Relaxed structures from a DFT study of Ge on B's site beside a vacancy of N in free-standing monolayer h-BN

They can include metastable forms and reference structures, such as a clean host or a free molecule. Learned potentials proposed many of the starting structures, and made any amorphous part.

A slab (B80GeN80, charge +1, net moment 1 μB), relaxed in HSE06:
161
Lattice="22.4557 0 0 -11.2278 19.4472 0 0 0 16" pbc="T T F"
B 7.497 -0.001 7.438
B 9.984 0 7.409
B 12.472 0 7.414
N 7.487 1.442 7.445
N 9.981 1.442 7.411
N 12.475 1.442 7.413
N 14.969 1.441 7.449
B 8.737 2.164 7.434
B 11.228 2.163 7.417
B 13.719 2.163 7.433
N 11.228 3.604 7.438
N -1.246 16.562 7.438
N 1.247 16.562 7.45
B -2.491 17.283 7.436
B 0 17.283 7.429
N -2.49 18.725 7.418
N 0 18.725 7.409
N 2.491 18.725 7.431
B 14.958 -0.001 7.451
N 4.992 1.441 7.534
N 17.464 1.44 7.539
B 6.248 2.164 7.493
B 16.208 2.164 7.492
N 6.239 3.602 7.514
N 8.734 3.603 7.458
N 13.722 3.603 7.45
N 16.217 3.602 7.502
B 7.492 4.326 7.498
B 9.982 4.325 7.462
B 12.473 4.325 7.456
B 14.964 4.325 7.483
N 7.487 5.763 7.529
N 9.981 5.765 7.496
N 12.475 5.765 7.487
N 14.969 5.763 7.505
B 8.736 6.486 7.529
B 11.228 6.486 7.509
B 13.72 6.486 7.509
B 16.212 6.485 7.535
N 11.228 7.926 7.55
N 13.722 7.925 7.541
N -3.742 12.239 7.543
N -1.247 12.238 7.538
B -2.495 12.96 7.523
B 0 12.96 7.527
N -4.988 14.4 7.536
N -2.494 14.4 7.492
N 0 14.4 7.491
N 2.494 14.4 7.52
B -3.74 15.12 7.496
B -1.247 15.121 7.471
B 1.247 15.121 7.485
B 3.74 15.119 7.53
N -3.739 16.562 7.467
N 3.739 16.562 7.496
B -4.981 17.28 7.495
B 2.491 17.283 7.455
B 4.981 17.279 7.524
N -4.977 18.725 7.47
N 4.977 18.724 7.49
B -6.209 19.443 7.527
B 6.21 19.442 7.543
B 3.764 2.167 7.609
B 18.692 2.166 7.608
N 3.742 3.598 7.612
N 18.714 3.598 7.601
B 5.002 4.326 7.568
B 17.454 4.326 7.55
N -2.495 5.756 7.633
N 4.992 5.76 7.585
N 17.464 5.76 7.557
B -1.252 6.486 7.647
B 3.751 6.484 7.618
B 6.244 6.485 7.567
B 18.705 6.484 7.59
N -3.744 7.918 7.583
N -1.248 7.916 7.622
N 1.248 7.916 7.636
N 3.744 7.918 7.618
N 6.24 7.922 7.589
N 8.734 7.925 7.566
N 16.216 7.922 7.55
B -2.498 8.642 7.594
B 0 8.642 7.619
B 2.499 8.642 7.621
B 4.994 8.643 7.606
B 7.489 8.645 7.591
B 9.982 8.647 7.578
B 12.474 8.647 7.564
B 14.967 8.646 7.555
B 17.461 8.643 7.566
N -4.991 10.081 7.565
N -2.495 10.078 7.574
N 0 10.077 7.591
N 2.495 10.078 7.603
N 4.991 10.081 7.61
N 7.487 10.085 7.618
N 9.981 10.087 7.622
N 12.475 10.087 7.606
N 14.969 10.085 7.578
B -3.744 10.801 7.56
B -1.248 10.8 7.568
B 1.248 10.8 7.584
B 3.744 10.801 7.6
B 6.24 10.803 7.619
B 8.735 10.806 7.638
B 11.228 10.807 7.639
B 13.721 10.806 7.609
B 16.216 10.803 7.574
N -6.238 12.243 7.58
N 1.247 12.238 7.554
N 3.742 12.239 7.583
N 6.238 12.243 7.625
N 13.721 12.248 7.644
B -7.485 12.962 7.618
B -4.989 12.96 7.552
B 2.495 12.96 7.552
B 4.989 12.96 7.596
N -7.484 14.405 7.633
N 4.988 14.4 7.578
B -6.233 15.117 7.577
B 6.232 15.117 7.616
N -6.23 16.56 7.564
N 6.229 16.56 7.597
B -7.469 17.272 7.648
N -7.448 18.719 7.617
N 7.448 18.719 7.636
N 2.489 1.428 7.7
N 19.967 1.428 7.704
B 1.322 2.203 7.743
B 21.133 2.204 7.74
N -1.237 3.592 7.717
N 1.237 3.592 7.723
B 0 4.34 7.71
B 2.513 4.329 7.664
B 19.943 4.33 7.652
N 0 5.756 7.678
N 2.495 5.756 7.652
B 1.253 6.486 7.659
N 8.735 12.248 7.674
N 11.228 12.249 7.692
B 7.485 12.962 7.657
B 9.982 12.968 7.714
B 12.475 12.968 7.698
N 7.484 14.405 7.669
B -8.728 15.121 7.715
B 8.728 15.121 7.74
B 7.469 17.272 7.674
N 9.982 14.413 7.775
N 12.475 14.414 7.76
B 11.228 15.133 7.83
N -8.723 16.566 7.753
N 8.724 16.566 7.776
B -8.666 19.417 7.783
B 8.667 19.417 7.795
B -9.96 17.28 7.927
B 9.962 17.281 7.938
N 11.229 16.585 7.951
N -9.868 18.721 8.046
N 9.87 18.721 8.056
Ge 0.003 0.343 8.591

A slab (B80GeN80, charge +1, net moment 1 μB), relaxed in HSE06:
161
Lattice="22.4557 0 0 -11.2278 19.4472 0 0 0 16" pbc="T T F"
B 1.408 2.165 7.709
N 1.25 3.556 7.815
N 9.875 18.764 7.798
N 2.58 1.429 7.9
N 3.768 3.6 7.911
B 2.521 4.312 7.883
N 2.499 5.739 7.931
N 7.483 14.415 7.942
B 6.225 15.118 7.931
B 8.727 15.138 7.94
N 6.217 16.56 7.913
N 8.722 16.587 7.897
B 4.965 17.278 7.946
B 7.453 17.277 7.899
B 9.965 17.313 7.896
N 7.415 18.721 7.929
B 8.625 19.434 7.942
B 12.465 0 8.041
B 14.938 0 8.001
B 17.403 -0.001 7.973
Ge 0.001 0.486 7.997
N 5.04 1.442 8.036
N 12.467 1.442 8.049
N 14.943 1.442 8.023
N 17.416 1.442 8.015
B 3.824 2.173 7.954
B 6.282 2.17 8.037
B 13.703 2.169 8.044
B 16.174 2.17 8.033
N 6.258 3.608 8.002
N 8.744 3.609 8.043
B 0.001 4.285 7.998
B 5.02 4.331 7.958
B 7.505 4.334 8.018
B 9.987 4.334 8.05
N 0 5.715 8.001
N 5.001 5.763 7.961
N 7.495 5.771 8.008
N 9.984 5.774 8.045
B -1.249 6.459 8.047
B 1.25 6.459 7.963
B 3.753 6.476 7.955
B 6.251 6.491 7.988
B 8.741 6.496 8.027
N -1.246 7.894 8.038
N 1.247 7.894 7.984
N 3.745 7.91 7.974
N 6.243 7.927 7.993
N 8.737 7.935 8.025
B 0 8.622 8.014
B 2.496 8.627 7.983
B 4.994 8.641 7.985
B 7.491 8.653 8.008
B 9.983 8.659 8.041
N 0 10.06 8.022
N 2.494 10.065 7.995
N 4.991 10.079 7.988
N 7.488 10.093 8.003
N 9.982 10.1 8.035
B -1.247 10.787 8.042
B 1.247 10.787 8.011
B 3.741 10.793 7.99
B 6.239 10.806 7.989
B 8.735 10.818 8.012
B 11.228 10.822 8.049
N 1.246 12.226 8.017
N 3.74 12.233 7.986
N 6.238 12.246 7.974
N 8.735 12.261 7.995
N 11.228 12.267 8.043
B 0 12.949 8.039
B 2.492 12.951 7.999
B 4.986 12.957 7.97
B 7.484 12.971 7.97
B 9.981 12.985 8.008
N 0 14.39 8.047
N 2.49 14.392 7.996
N 4.983 14.398 7.952
N 9.983 14.435 7.984
B 1.244 15.113 8.023
B 3.733 15.114 7.969
B 11.228 15.158 8.026
N 1.243 16.555 8.028
N 3.728 16.556 7.968
N 11.228 16.621 8.016
B 2.482 17.279 8.002
N 2.477 18.721 8.013
N 4.951 18.722 7.968
B 5.053 0 8.084
B 7.518 0 8.094
B 9.991 0 8.077
N 7.512 1.443 8.069
N 9.989 1.442 8.068
N 19.877 1.429 8.111
B 8.753 2.169 8.061
B 11.228 2.169 8.06
B 18.633 2.173 8.073
N 11.228 3.61 8.059
N 13.712 3.609 8.059
N 16.198 3.608 8.062
N 18.689 3.601 8.112
B 12.469 4.334 8.062
B 14.952 4.334 8.065
B 17.437 4.331 8.084
B 19.937 4.312 8.127
N -2.498 5.739 8.081
N 12.472 5.774 8.067
N 14.962 5.771 8.074
N 17.455 5.763 8.081
B 11.228 6.498 8.058
B 13.715 6.496 8.072
B 16.205 6.491 8.075
B 18.704 6.476 8.074
N -3.744 7.911 8.061
N 11.228 7.938 8.058
N 13.719 7.935 8.074
N 16.213 7.927 8.072
B -2.495 8.627 8.05
B 17.462 8.641 8.066
B 12.473 8.659 8.067
B 14.965 8.653 8.074
N -4.991 10.079 8.067
N -2.494 10.065 8.051
N 12.474 10.1 8.067
N 14.967 10.093 8.076
B -6.239 10.806 8.078
B -3.741 10.793 8.065
B 13.721 10.818 8.076
N -6.238 12.247 8.091
N -3.74 12.233 8.078
N -1.246 12.226 8.052
N 13.72 12.261 8.083
B -7.484 12.971 8.098
B -4.986 12.957 8.096
B -2.492 12.951 8.074
B 12.474 12.985 8.068
N -7.483 14.415 8.119
N -4.983 14.398 8.119
N -2.49 14.392 8.09
N 12.473 14.435 8.077
B -8.727 15.138 8.115
B -6.226 15.118 8.134
B -3.733 15.114 8.113
B -1.244 15.113 8.074
N -8.723 16.587 8.146
N -3.728 16.557 8.123
N -1.242 16.555 8.082
B -9.966 17.314 8.133
B -4.965 17.278 8.133
B -2.482 17.279 8.102
B 0 17.279 8.057
N -7.415 18.721 8.113
N -4.952 18.722 8.112
N -2.477 18.722 8.097
N 0 18.721 8.061
B -8.625 19.434 8.079
N -1.248 3.556 8.182
N -6.217 16.56 8.152
B -7.453 17.278 8.151
N -9.876 18.766 8.215
B 21.051 2.165 8.291

A slab (B80GeN80), relaxed in HSE06:
161
Lattice="22.4557 0 0 -11.2278 19.4472 0 0 0 16" pbc="T T F"
B 7.47 0.001 7.214
B 9.975 0.002 7.191
B 12.481 0.002 7.188
B 14.986 0.001 7.206
N 7.459 1.442 7.221
N 9.973 1.442 7.201
N 12.484 1.442 7.2
N 14.997 1.442 7.219
B 8.717 2.158 7.217
B 11.228 2.158 7.209
B 13.74 2.158 7.218
N 8.722 3.598 7.236
N 11.228 3.599 7.231
N 13.735 3.598 7.241
B 9.976 4.316 7.245
B 12.481 4.316 7.248
N 1.249 12.251 7.248
B 0 12.972 7.24
B 2.498 12.971 7.244
N -2.498 14.411 7.242
N 0 14.412 7.217
N 2.499 14.411 7.224
B -1.249 15.131 7.217
B 1.25 15.131 7.208
B 3.749 15.13 7.236
N -3.75 16.571 7.235
N -1.25 16.572 7.198
N 1.251 16.572 7.191
N 3.751 16.571 7.217
B -2.502 17.29 7.206
B 0 17.291 7.188
B 2.502 17.29 7.195
B 5.003 17.289 7.247
N -5.006 18.731 7.237
N -2.504 18.732 7.197
N 0 18.732 7.183
N 2.505 18.732 7.189
N 5.007 18.731 7.225
N 4.935 1.441 7.285
N 17.521 1.442 7.282
B 3.668 2.151 7.334
B 6.2 2.156 7.253
B 16.257 2.156 7.254
B 18.788 2.152 7.335
N 3.71 3.591 7.321
N 6.215 3.596 7.263
N 16.241 3.596 7.271
N 18.747 3.592 7.329
B 4.969 4.313 7.291
B 7.471 4.315 7.256
B 14.985 4.315 7.266
B 17.488 4.313 7.303
N 2.486 5.762 7.34
N 4.978 5.755 7.295
N 7.477 5.756 7.273
N 9.978 5.756 7.271
N 12.479 5.756 7.277
N 14.98 5.756 7.289
N 17.479 5.755 7.313
B -3.735 6.482 7.33
B 1.249 6.498 7.344
B 3.736 6.482 7.312
B 6.23 6.476 7.287
B 8.728 6.476 7.283
B 11.228 6.476 7.289
B 13.728 6.476 7.296
B 16.227 6.476 7.307
N -3.739 7.923 7.323
N -1.248 7.934 7.327
N 1.248 7.934 7.318
N 3.74 7.923 7.301
N 6.234 7.918 7.296
N 8.731 7.917 7.308
N 11.228 7.917 7.323
N 13.726 7.917 7.324
N 16.223 7.918 7.321
B -4.988 8.643 7.322
B 4.989 8.643 7.296
B 7.484 8.639 7.31
B 9.98 8.638 7.334
B 12.477 8.638 7.343
B 14.973 8.639 7.333
B -2.496 8.651 7.318
B 0 8.654 7.311
B 2.497 8.651 7.3
N -4.989 10.083 7.322
N -2.495 10.09 7.3
N 0 10.092 7.286
N 2.496 10.09 7.28
N 4.99 10.083 7.293
N 7.485 10.08 7.329
B -6.238 10.803 7.342
B -3.744 10.808 7.304
B -1.248 10.812 7.282
B 1.249 10.812 7.271
B 3.745 10.808 7.278
B 6.239 10.803 7.313
N -6.239 12.244 7.349
N -3.744 12.248 7.291
N 3.745 12.248 7.265
N 6.24 12.244 7.319
N -1.248 12.251 7.259
B -4.993 12.967 7.314
B -2.497 12.971 7.263
B 4.994 12.967 7.285
N -4.994 14.407 7.302
N 4.995 14.408 7.275
B -6.244 15.126 7.35
B -3.748 15.13 7.258
B 6.245 15.126 7.325
N -6.246 16.567 7.336
N 6.247 16.567 7.315
B -5.002 17.288 7.265
B -6.26 19.445 7.286
B 6.26 19.445 7.276
N 2.376 1.434 7.417
N 20.08 1.434 7.415
B -1.115 2.179 7.426
B 1.116 2.179 7.425
N -1.219 3.605 7.408
N 1.219 3.605 7.403
B -2.477 4.321 7.367
B 2.478 4.321 7.358
B 0 4.359 7.394
N -2.485 5.762 7.352
N 0 5.784 7.366
B -1.249 6.498 7.351
N 9.981 10.078 7.373
N 12.476 10.078 7.383
N 14.971 10.08 7.355
B 8.734 10.802 7.369
B 11.228 10.8 7.407
B 13.723 10.801 7.388
N 8.735 12.242 7.406
N 13.722 12.242 7.425
B 7.488 12.964 7.371
B 14.968 12.964 7.396
N -7.488 14.403 7.412
N 7.489 14.403 7.388
B -7.495 17.284 7.425
B 7.496 17.284 7.409
N -7.495 18.727 7.379
N 7.495 18.727 7.368
N 11.228 12.24 7.467
B 9.982 12.965 7.475
B 12.474 12.964 7.485
B 8.736 15.124 7.491
B 13.721 15.123 7.506
N -8.734 16.56 7.547
N 8.735 16.56 7.534
N 9.982 14.403 7.552
N 12.474 14.403 7.561
B 11.228 15.131 7.644
B -8.744 19.426 7.577
B 8.744 19.426 7.571
N 11.228 16.565 7.809
B -9.968 17.287 7.78
B 9.967 17.286 7.774
N -9.891 18.704 7.957
N 9.89 18.703 7.952
Ge -0.002 0.254 8.817

A slab (B80GeN80), relaxed in HSE06:
161
Lattice="22.4557 0 0 -11.2278 19.4472 0 0 0 16" pbc="T T F"
B 1.348 2.096 7.466
N 2.585 1.426 7.685
B 3.81 2.161 7.713
N 1.233 3.527 7.658
N 3.762 3.595 7.657
N 6.257 3.606 7.742
B 2.491 4.282 7.692
B 5.007 4.322 7.704
N 4.997 5.76 7.728
N 9.874 18.804 7.735
N 5.043 1.44 7.797
N 7.515 1.441 7.844
B 6.277 2.165 7.79
N 8.745 3.61 7.837
B 7.5 4.331 7.782
N 2.49 5.723 7.781
N 7.494 5.772 7.778
B 3.739 6.461 7.772
B 6.244 6.487 7.762
B 8.739 6.497 7.831
N 3.74 7.903 7.819
N 6.241 7.927 7.791
N 8.738 7.939 7.84
B 4.988 8.635 7.816
B 7.488 8.655 7.822
N 4.99 10.077 7.849
N 7.489 10.097 7.842
B 5.045 -0.001 7.886
B 7.515 -0.001 7.902
N 9.99 1.442 7.925
B 8.752 2.167 7.866
B 9.987 4.334 7.89
N 9.985 5.776 7.882
B 1.24 6.433 7.896
B 11.229 6.5 7.947
N 1.244 7.88 7.931
N 11.229 7.942 7.947
B 2.489 8.614 7.886
B 9.983 8.664 7.895
N 2.492 10.058 7.918
N 9.983 10.107 7.904
B 3.738 10.788 7.893
B 6.237 10.808 7.852
B 8.736 10.827 7.875
N 3.739 12.23 7.918
N 6.238 12.25 7.873
N 8.737 12.271 7.884
B 4.985 12.959 7.903
B 7.485 12.983 7.88
B 9.983 13.005 7.921
N 4.982 14.399 7.924
N 7.484 14.425 7.889
N 9.985 14.452 7.918
B 6.227 15.127 7.912
B 8.731 15.163 7.893
N 6.215 16.565 7.939
N 8.723 16.607 7.875
B 7.456 17.293 7.929
B 9.968 17.368 7.852
N -4.95 18.721 7.923
N -2.476 18.72 7.947
B 2.586 0.001 7.971
B 9.99 -0.001 7.954
B 12.466 -0.001 8.021
B 19.869 0.001 8.02
Ge 0 0.609 7.998
N 12.466 1.442 8.024
B 11.228 2.168 7.968
N 11.229 3.611 7.956
B 0 4.232 8.005
B 12.471 4.335 8.02
N 0 5.69 8.011
N 12.473 5.777 8.016
B 0.001 8.607 8.021
B 12.474 8.664 8.009
N 0.001 10.051 8.027
N 12.474 10.107 8.011
B 1.246 10.778 7.978
B 11.229 10.834 7.96
N 1.246 12.221 7.992
N 11.229 12.279 7.967
B 0.001 12.943 8.03
B 2.491 12.947 7.962
B 12.473 13.005 8.026
N 0 14.386 8.027
N 2.49 14.388 7.978
N 12.471 14.452 8.044
B -1.244 15.11 8.037
B 1.244 15.11 8.007
B 3.733 15.114 7.964
B 11.228 15.195 7.983
N -3.726 16.556 8.02
N -1.242 16.552 8.013
N 1.242 16.552 8.013
N 3.727 16.555 7.996
N 11.228 16.651 7.989
B -4.967 17.281 8.003
B -2.483 17.278 7.993
B 0 17.277 8.008
B 2.483 17.277 8.018
B 4.968 17.281 7.999
N -7.415 18.726 7.969
N 0 18.72 7.995
N 2.476 18.72 8.043
N 7.414 18.725 8.022
B 14.94 -0.001 8.079
B 17.411 -0.001 8.101
N 14.941 1.442 8.117
B 13.704 2.168 8.078
N 13.712 3.61 8.088
N 14.962 5.772 8.149
B -1.239 6.433 8.126
B 13.718 6.497 8.08
N -1.242 7.88 8.103
N 13.719 7.938 8.071
B -2.488 8.614 8.141
B 14.968 8.655 8.115
N -4.989 10.077 8.148
N -2.491 10.058 8.12
N 14.967 10.097 8.105
B -6.237 10.808 8.126
B -3.738 10.788 8.13
B -1.244 10.778 8.074
B 13.721 10.827 8.061
N -3.739 12.23 8.113
N -1.245 12.221 8.067
N -6.238 12.25 8.116
N 13.719 12.271 8.066
B -2.49 12.947 8.085
B -7.485 12.983 8.094
B -4.985 12.959 8.11
N -7.484 14.425 8.095
N -4.982 14.399 8.092
N -2.489 14.389 8.065
B -6.227 15.127 8.088
B -3.733 15.115 8.062
B -8.731 15.163 8.084
N -8.724 16.606 8.11
N -6.215 16.565 8.061
B -7.456 17.293 8.062
B -9.968 17.367 8.132
N 4.95 18.721 8.067
N 17.412 1.44 8.183
B 16.178 2.166 8.175
N 16.198 3.607 8.213
B 14.956 4.331 8.152
N -2.49 5.723 8.226
N 17.458 5.759 8.242
B 16.212 6.487 8.188
B 18.716 6.461 8.222
N -3.74 7.903 8.184
N 16.214 7.927 8.165
B -4.988 8.635 8.169
N 19.87 1.425 8.31
B 18.645 2.161 8.274
N -1.234 3.526 8.347
N 18.693 3.595 8.329
B 17.448 4.322 8.266
B 19.963 4.282 8.308
N -9.875 18.803 8.256
B 21.106 2.094 8.534

A slab (B80GeN80, charge -1, net moment 1 μB), relaxed in HSE06:
161
Lattice="22.4557 0 0 -11.2278 19.4472 0 0 0 16" pbc="T T F"
B 7.455 0 7.102
B 9.97 0.001 7.075
B 12.486 0.001 7.075
B 15.001 0 7.1
N 7.445 1.44 7.126
N 9.968 1.441 7.102
N 12.488 1.441 7.103
N 15.011 1.441 7.125
B 8.704 2.154 7.139
B 11.228 2.155 7.128
B 13.752 2.154 7.138
B -1.252 15.133 7.142
B 1.252 15.134 7.141
N -3.757 16.571 7.139
N -1.253 16.573 7.091
N 1.253 16.573 7.089
N 3.757 16.571 7.135
B -2.509 17.291 7.096
B 0 17.292 7.075
B 2.509 17.291 7.093
N -5.02 18.73 7.126
N -2.511 18.732 7.077
N 0 18.732 7.062
N 2.511 18.732 7.075
N 5.02 18.73 7.122
B 4.941 -0.002 7.183
B 17.515 -0.002 7.18
N 4.91 1.439 7.192
N 17.547 1.439 7.188
B 6.172 2.15 7.181
B 16.284 2.15 7.177
N 6.202 3.592 7.237
N 8.715 3.594 7.2
N 11.228 3.595 7.189
N 13.741 3.594 7.198
N 16.255 3.592 7.232
B 9.971 4.309 7.231
B 12.485 4.31 7.23
B 15 4.307 7.249
B 0 12.976 7.238
N -2.501 14.413 7.188
N 0 14.415 7.162
N 2.501 14.413 7.186
B -3.754 15.132 7.196
B 3.754 15.132 7.193
B -5.015 17.291 7.172
B 5.015 17.291 7.168
N 2.333 1.43 7.313
N 20.123 1.43 7.31
B 3.611 2.139 7.266
B 18.845 2.139 7.262
N 3.691 3.588 7.32
N 18.765 3.588 7.316
B 4.944 4.301 7.309
B 7.456 4.307 7.252
B 17.513 4.302 7.305
N 7.47 5.75 7.322
N 14.986 5.75 7.32
N 9.975 5.75 7.307
N 12.481 5.75 7.307
B 8.722 6.468 7.346
B 11.228 6.469 7.344
B 13.734 6.468 7.346
N -3.746 12.252 7.315
N -1.249 12.257 7.279
N 1.249 12.257 7.278
N 3.746 12.252 7.312
B -4.996 12.97 7.329
B -2.499 12.974 7.259
B 2.5 12.974 7.257
B 4.997 12.97 7.325
N -4.998 14.409 7.274
N 4.999 14.409 7.271
B -6.251 15.131 7.326
B 6.251 15.131 7.323
N -6.255 16.567 7.273
N 6.255 16.567 7.269
N -7.517 18.727 7.29
N 7.517 18.727 7.287
B -0.981 2.155 7.353
B 0.981 2.155 7.353
B -2.449 4.306 7.439
B 2.449 4.306 7.441
N 4.969 5.75 7.371
N 17.487 5.75 7.371
B -3.724 6.475 7.431
B 3.724 6.475 7.428
B 6.218 6.468 7.366
B 16.238 6.468 7.367
N -3.736 7.924 7.436
N 3.736 7.924 7.429
N 6.23 7.914 7.401
N 8.728 7.911 7.406
N 11.228 7.91 7.416
N 13.728 7.91 7.41
N 16.226 7.913 7.408
B -4.984 8.64 7.418
B 4.984 8.64 7.41
B 7.479 8.634 7.417
B 9.978 8.632 7.44
B 12.478 8.632 7.442
B 14.977 8.634 7.424
B -2.494 8.654 7.44
B 2.494 8.654 7.435
N -4.989 10.084 7.405
N -2.496 10.097 7.392
N 0 10.102 7.392
N 2.496 10.097 7.387
N 4.989 10.084 7.398
N 7.484 10.077 7.441
N 14.972 10.077 7.449
B -6.238 10.803 7.419
B -3.744 10.811 7.372
B -1.249 10.817 7.356
B 1.249 10.817 7.354
B 3.745 10.811 7.367
B 6.238 10.803 7.412
N -6.24 12.244 7.4
N 6.24 12.244 7.395
B 7.49 12.966 7.449
N -7.491 14.404 7.434
N 7.491 14.404 7.432
B -7.512 17.291 7.374
B 7.512 17.292 7.371
N -1.202 3.608 7.491
N 1.203 3.608 7.492
B 0 4.366 7.525
N -2.478 5.763 7.478
N 0 5.804 7.546
N 2.478 5.763 7.477
B -1.245 6.502 7.511
B 1.246 6.502 7.51
N -1.248 7.945 7.481
N 1.248 7.945 7.478
B 0 8.66 7.457
N 9.98 10.073 7.493
N 12.476 10.073 7.496
B 8.733 10.8 7.484
B 11.228 10.798 7.527
B 13.723 10.799 7.489
N 8.734 12.24 7.514
N 13.722 12.24 7.518
B 14.966 12.966 7.452
B 8.739 15.131 7.544
B 13.716 15.131 7.545
N 8.74 16.562 7.549
B -8.779 19.439 7.51
B 8.779 19.439 7.507
N 11.228 12.236 7.587
B 9.982 12.967 7.586
B 12.474 12.967 7.587
N 9.982 14.403 7.646
N 12.474 14.403 7.647
N -8.74 16.562 7.55
B 11.228 15.142 7.734
B -9.969 17.308 7.82
B 9.969 17.308 7.818
N 11.228 16.569 7.886
N -9.893 18.714 7.977
N 9.893 18.714 7.975
Ge -0.001 0.259 8.938

A slab (B80GeN80, charge +2), relaxed in rev-vdW-DF2:
161
Lattice="22.5838 0 0 -11.2919 19.5581 0 0 0 16" pbc="T T F"
N 16.29 3.63 7.948
B 17.526 4.364 7.949
N 17.552 5.8 7.947
B 18.799 6.529 7.949
N -3.769 7.964 7.949
B 7.564 0.002 8.013
B 10.048 0.002 7.991
B 12.536 0.002 7.972
B 15.02 0.002 7.964
Ge 0 0.392 8.044
N 2.575 1.435 8.042
N 17.522 1.45 7.963
N 20.008 1.435 7.997
N 5.062 1.45 8.033
N 7.552 1.452 8.014
N 10.045 1.452 7.993
N 12.539 1.452 7.972
N 15.032 1.452 7.956
B 3.854 2.196 8.033
B 6.321 2.186 8.022
B 8.804 2.183 8.004
B 11.292 2.182 7.984
B 13.78 2.183 7.962
B 16.263 2.186 7.953
B 18.729 2.195 7.971
B 1.469 2.254 8.029
B 21.115 2.254 8.001
N -1.255 3.61 7.987
N 1.254 3.61 8.013
N 3.788 3.627 8.021
N 6.293 3.63 8.017
N 8.794 3.63 8.007
N 11.292 3.629 7.988
N 13.79 3.63 7.963
N 18.796 3.627 7.959
B 0 4.363 7.992
B 2.557 4.369 8.011
B 5.058 4.364 8.016
B 7.552 4.36 8.014
B 10.045 4.359 8.001
B 12.539 4.359 7.978
B 15.032 4.36 7.955
B 20.027 4.369 7.966
N -2.517 5.79 7.956
N 0 5.777 7.977
N 2.517 5.79 7.997
N 5.031 5.8 8.01
N 7.538 5.804 8.016
N 10.041 5.805 8.009
N 12.543 5.805 7.985
N 15.046 5.804 7.959
B -1.264 6.523 7.962
B 1.264 6.523 7.983
B 3.785 6.529 8.002
B 6.292 6.532 8.015
B 8.793 6.532 8.018
B 11.292 6.532 8.003
B 13.791 6.532 7.976
B 16.292 6.532 7.954
N -1.256 7.954 7.956
N 1.256 7.954 7.975
N 3.769 7.964 7.997
N 6.28 7.973 8.018
N 8.787 7.977 8.027
N 11.292 7.978 8.013
N 13.797 7.977 7.985
N 16.304 7.973 7.96
B -2.516 8.69 7.951
B 0 8.688 7.964
B 2.516 8.69 7.985
B 5.028 8.696 8.009
B 7.536 8.7 8.027
B 10.04 8.702 8.027
B 12.543 8.702 8.005
B 15.048 8.701 7.977
B 17.555 8.696 7.956
N -5.021 10.139 7.964
N -2.51 10.13 7.953
N 0 10.127 7.962
N 2.51 10.13 7.984
N 5.021 10.139 8.01
N 7.531 10.146 8.034
N 15.053 10.147 7.988
N 10.039 10.15 8.038
N 12.545 10.151 8.017
B -3.766 10.86 7.961
B -1.255 10.857 7.958
B 1.255 10.857 7.973
B 3.766 10.86 7.997
B 6.276 10.865 8.024
B 8.785 10.87 8.041
B 11.292 10.872 8.034
B 13.799 10.87 8.008
B 16.308 10.865 7.981
N -6.273 12.313 7.993
N -3.762 12.305 7.97
N -1.254 12.302 7.962
N 1.254 12.302 7.974
N 3.762 12.305 7.997
N 6.273 12.313 8.025
N 8.784 12.321 8.046
N 11.292 12.325 8.043
N 13.8 12.321 8.021
B -7.525 13.033 8.014
B -5.015 13.029 7.987
B -2.507 13.028 7.969
B 0 13.028 7.968
B 2.507 13.028 7.985
B 5.014 13.029 8.01
B 7.525 13.033 8.036
B 10.037 13.04 8.048
B 12.547 13.04 8.038
N -7.522 14.486 8.027
N -5.011 14.479 8
N -2.505 14.477 7.978
N 0 14.476 7.972
N 2.505 14.477 7.984
N 5.011 14.479 8.006
N 7.522 14.487 8.034
N 12.547 14.5 8.046
B -8.772 15.2 8.042
B -6.259 15.196 8.02
B -3.754 15.2 7.993
B -1.251 15.202 7.976
B 1.251 15.202 7.977
B 3.754 15.2 7.991
B 6.259 15.196 8.016
B 8.772 15.2 8.043
N -8.766 16.662 8.049
N -6.252 16.65 8.031
N -3.751 16.652 8.003
N -1.25 16.653 7.982
N 1.25 16.652 7.976
N 3.751 16.652 7.983
N 6.253 16.65 8.006
N 8.765 16.662 8.038
B -7.49 17.36 8.044
B -4.991 17.374 8.02
B -2.495 17.379 7.995
B 0 17.38 7.979
B 2.495 17.379 7.975
B 4.991 17.374 7.987
B 7.49 17.36 8.017
B 10.015 17.364 8.047
N -7.456 18.822 8.047
N -4.981 18.829 8.025
N -2.493 18.83 8
N 0 18.83 7.98
N 2.493 18.83 7.969
N 4.981 18.829 7.973
N 7.456 18.822 8.002
N 9.916 18.833 8.042
B -8.661 19.529 8.049
B 8.661 19.529 8.014
B -6.203 19.556 8.036
B 6.203 19.556 7.977
N 10.037 14.5 8.051
B 11.292 15.212 8.052
N 11.292 16.689 8.053
B -10.015 17.364 8.053
N -9.916 18.833 8.052
